Relaxed structures: P63/mmc MnTe(0001) on F-43m AlAs(111)A

4 cells of MnTe(0001) on 4 of AlAs(111)A, with [2-1-10] along [10-1]; the film is strained by −2.6% and −2.6% in the plane and +2.0% along its normal. The learned potential PET-MAD placed the film on the substrate, for up to three pairs of terminations. DFT then relaxed up to 6 Å on each side of the interface, with the rest of the substrate held and the rest of the film rigid, and the same atoms of each slab alone.

The interface (28 Al, 28 As, 28 Mn and 28 Te atoms), relaxed in r2SCAN+rVV10:
112
Lattice="8.0146 0 0 4.0073 6.9409 0 0 0 60.48" pbc="T T F"
As 4.052 2.343 6.682
As 7.966 2.342 6.683
As 6.01 5.733 6.682
Al 6.008 3.475 7.731
Al 0.438 0.255 7.76
Al 3.571 0.254 7.76
Al 2.001 2.975 7.757
As 6.01 3.473 10.193
As 10.016 3.497 10.162
As 8.032 6.933 10.166
As 12.004 6.933 10.166
Al 2.002 1.162 10.987
Al 6.01 1.178 10.981
Al 4.021 4.622 10.982
Al 7.997 4.621 10.982
As 2.004 1.157 13.444
As 6.011 1.157 13.444
As 4.007 4.627 13.444
As 8.015 4.627 13.444
Al 4.007 2.314 14.262
Al 8.015 2.314 14.262
Al 6.011 5.784 14.262
Al 10.018 5.784 14.262
As 4.007 2.314 16.716
As 8.015 2.314 16.716
As 6.011 5.784 16.716
As 10.018 5.784 16.716
Al 0 0 17.534
Al 4.007 0 17.534
Al 2.004 3.47 17.534
Al 6.011 3.47 17.534
As 0 0 19.988
As 4.007 0 19.988
As 2.004 3.47 19.988
As 6.011 3.47 19.988
Al 2.004 1.157 20.806
Al 6.011 1.157 20.806
Al 4.007 4.627 20.806
Al 8.015 4.627 20.806
As 2.004 1.157 23.26
As 6.011 1.157 23.26
As 4.007 4.627 23.26
As 8.015 4.627 23.26
Al 4.017 2.316 24.061
Al 8.015 2.311 24.093
Al 6.001 5.793 24.083
Al 10.02 5.779 24.074
As 8.009 2.282 26.545
As 4.069 2.358 26.533
As 10.055 5.734 26.55
As 5.892 5.829 26.565
Al 8.004 6.922 26.91
Al 2.002 3.405 27.362
Al 6.086 3.524 27.394
Al 7.911 0.051 27.611
As 7.341 0.181 29.931
Te 2.28 3.024 29.902
Te 6.363 3.969 29.936
Mn 5.319 6.165 31.215
Mn 8.054 2.225 31.398
Mn 10.138 5.468 31.441
Mn 4.447 2.475 31.527
Te 2.203 1.095 33.083
Te 6.127 1.078 33.203
Te 8.15 4.578 33.161
Te 4.15 4.613 33.261
Mn 8.2 2.265 34.804
Mn 6.196 5.785 34.828
Mn 4.191 2.24 34.895
Mn 10.107 5.685 34.874
Te 2.167 3.412 36.54
Te 6.174 3.412 36.54
Te 4.171 6.883 36.54
Te 8.178 6.883 36.54
Mn 4.171 2.255 38.215
Mn 8.178 2.255 38.215
Mn 6.174 5.726 38.215
Mn 10.181 5.726 38.215
Te 2.167 1.099 39.891
Te 6.174 1.099 39.891
Te 4.171 4.569 39.891
Te 8.178 4.569 39.891
Mn 4.171 2.255 41.566
Mn 8.178 2.255 41.566
Mn 6.174 5.726 41.566
Mn 10.181 5.726 41.566
Te 2.167 3.412 43.241
Te 6.174 3.412 43.241
Te 4.171 6.883 43.241
Te 8.178 6.883 43.241
Mn 4.171 2.255 44.916
Mn 8.178 2.255 44.916
Mn 6.174 5.726 44.916
Mn 10.181 5.726 44.916
Te 2.167 1.099 46.591
Te 6.174 1.099 46.591
Te 4.171 4.569 46.591
Te 8.178 4.569 46.591
Mn 4.171 2.155 48.29
Mn 8.179 2.155 48.29
Mn 6.175 5.832 48.398
Mn 10.183 5.832 48.398
Te 2.17 3.415 49.862
Te 6.178 3.415 49.862
Te 4.171 6.895 50.387
Te 8.179 6.895 50.387
Mn 4.176 2.489 51.622
Mn 8.183 2.489 51.622
Mn 6.179 5.293 52.049
Mn 10.186 5.293 52.049
Te 4.175 4.238 53.644
Te 8.182 4.238 53.644

The strained slab of P63/mmc MnTe(0001) alone (28 Mn and 28 Te atoms), relaxed in r2SCAN+rVV10:
56
Lattice="8.0146 0 0 4.0073 6.9409 0 0 0 38.4" pbc="T T F"
Te 10.17 4.411 7.282
Te 6.165 3.505 7.414
Mn 3.906 2.889 8.765
Mn 8.42 2.889 8.772
Mn 6.165 5.451 9.263
Mn 10.176 5.802 9.512
Te 2.158 1.135 10.181
Te 6.168 1.177 10.855
Te 4.16 4.604 11.032
Te 8.167 4.607 11.039
Mn 4.127 2.189 12.48
Mn 8.214 2.189 12.482
Mn 6.162 5.718 12.643
Mn 10.171 5.866 12.589
Te 2.16 3.42 14.254
Te 6.167 3.42 14.254
Te 4.164 6.89 14.254
Te 8.171 6.89 14.254
Mn 4.164 2.263 15.929
Mn 8.171 2.263 15.929
Mn 6.167 5.733 15.929
Mn 10.175 5.733 15.929
Te 2.16 1.106 17.604
Te 6.167 1.106 17.604
Te 4.164 4.576 17.604
Te 8.171 4.576 17.604
Mn 4.164 2.263 19.279
Mn 8.171 2.263 19.279
Mn 6.167 5.733 19.279
Mn 10.175 5.733 19.279
Te 2.16 3.42 20.955
Te 6.167 3.42 20.955
Te 4.164 6.89 20.955
Te 8.171 6.89 20.955
Mn 4.164 2.263 22.63
Mn 8.171 2.263 22.63
Mn 6.167 5.733 22.63
Mn 10.175 5.733 22.63
Te 2.16 1.106 24.305
Te 6.167 1.106 24.305
Te 4.164 4.576 24.305
Te 8.171 4.576 24.305
Mn 4.164 2.163 26.004
Mn 8.172 2.163 26.004
Mn 6.168 5.84 26.112
Mn 10.176 5.84 26.112
Te 2.163 3.423 27.576
Te 6.171 3.423 27.576
Te 4.165 6.902 28.101
Te 8.172 6.902 28.101
Mn 4.168 2.497 29.336
Mn 8.176 2.497 29.336
Mn 6.172 5.3 29.763
Mn 10.179 5.3 29.763
Te 4.168 4.246 31.358
Te 8.175 4.246 31.358

The interface (28 Al, 28 As, 28 Mn and 28 Te atoms), relaxed in r2SCAN+rVV10:
112
Lattice="8.0146 0 0 4.0073 6.9409 0 0 0 61.44" pbc="T T F"
Al 8.012 4.636 6.788
As 4.006 2.316 7.552
As 8.014 2.434 7.785
As 6.105 5.73 7.788
As 9.919 5.732 7.787
Al 8.009 0.007 8.289
Al 4.006 0.179 8.675
Al 2.153 3.388 8.671
Al 5.858 3.384 8.671
As 0 0 10.867
As 4.008 0.005 11.099
As 2.009 3.467 11.097
As 6.006 3.466 11.097
Al 2.004 1.157 11.846
Al 6.011 1.157 11.846
Al 4.007 4.627 11.846
Al 8.015 4.627 11.846
As 2.004 1.157 14.3
As 6.011 1.157 14.3
As 4.007 4.627 14.3
As 8.015 4.627 14.3
Al 4.007 2.314 15.118
Al 8.015 2.314 15.118
Al 6.011 5.784 15.118
Al 10.018 5.784 15.118
As 4.007 2.314 17.572
As 8.015 2.314 17.572
As 6.011 5.784 17.572
As 10.018 5.784 17.572
Al 0 0 18.39
Al 4.007 0 18.39
Al 2.004 3.47 18.39
Al 6.011 3.47 18.39
As 0 0 20.844
As 4.007 0 20.844
As 2.004 3.47 20.844
As 6.011 3.47 20.844
Al 2.004 1.157 21.662
Al 6.011 1.157 21.662
Al 4.007 4.627 21.662
Al 8.015 4.627 21.662
As 1.992 1.149 24.112
As 6.02 1.147 24.114
As 4.003 4.636 24.121
As 8.021 4.632 24.131
Al 4.009 2.311 24.89
Al 8.012 2.309 24.984
Al 6.003 5.782 24.988
Al 10.027 5.787 25.015
As 8.024 2.063 27.434
As 3.993 2.275 27.384
As 5.818 5.879 27.467
As 10.282 5.915 27.487
Al 8.045 6.751 27.522
Al 6.1 3.476 27.832
Al 9.9 3.534 27.793
Te 6.023 3.58 30.674
Te 10.025 3.585 30.668
Mn 4.014 4.717 32.19
Mn 8.03 4.697 32.217
Mn 2.008 1.713 32.572
Mn 6.021 1.707 32.576
Te 6.019 6.189 33.759
Te 10.025 6.189 33.767
Te 4.019 2.708 34.192
Te 8.025 2.701 34.205
Mn 4.013 5.109 35.669
Mn 8.019 5.108 35.672
Mn 2.021 1.479 35.761
Mn 6.021 1.481 35.763
Te 4.021 0.403 37.372
Te 8.028 0.403 37.372
Te 6.024 3.873 37.372
Te 10.032 3.873 37.372
Mn 2.017 1.56 39.047
Mn 6.024 1.56 39.047
Mn 4.021 5.03 39.047
Mn 8.028 5.03 39.047
Te 4.021 2.717 40.722
Te 8.028 2.717 40.722
Te 6.024 6.187 40.722
Te 10.032 6.187 40.722
Mn 2.017 1.56 42.398
Mn 6.024 1.56 42.398
Mn 4.021 5.03 42.398
Mn 8.028 5.03 42.398
Te 4.021 0.403 44.073
Te 8.028 0.403 44.073
Te 6.024 3.873 44.073
Te 10.032 3.873 44.073
Mn 2.017 1.56 45.748
Mn 6.024 1.56 45.748
Mn 4.021 5.03 45.748
Mn 8.028 5.03 45.748
Te 4.021 2.717 47.423
Te 8.028 2.717 47.423
Te 6.024 6.187 47.423
Te 10.032 6.187 47.423
Mn 4.021 5.13 49.122
Mn 8.029 5.13 49.122
Mn 2.018 1.453 49.23
Mn 6.026 1.453 49.23
Te 6.028 3.87 50.694
Te 10.035 3.87 50.694
Te 4.022 0.391 51.219
Te 8.029 0.391 51.219
Mn 4.026 4.796 52.454
Mn 8.033 4.796 52.454
Mn 2.022 1.993 52.881
Mn 6.029 1.993 52.881
Te 4.025 3.047 54.476
Te 8.032 3.047 54.476
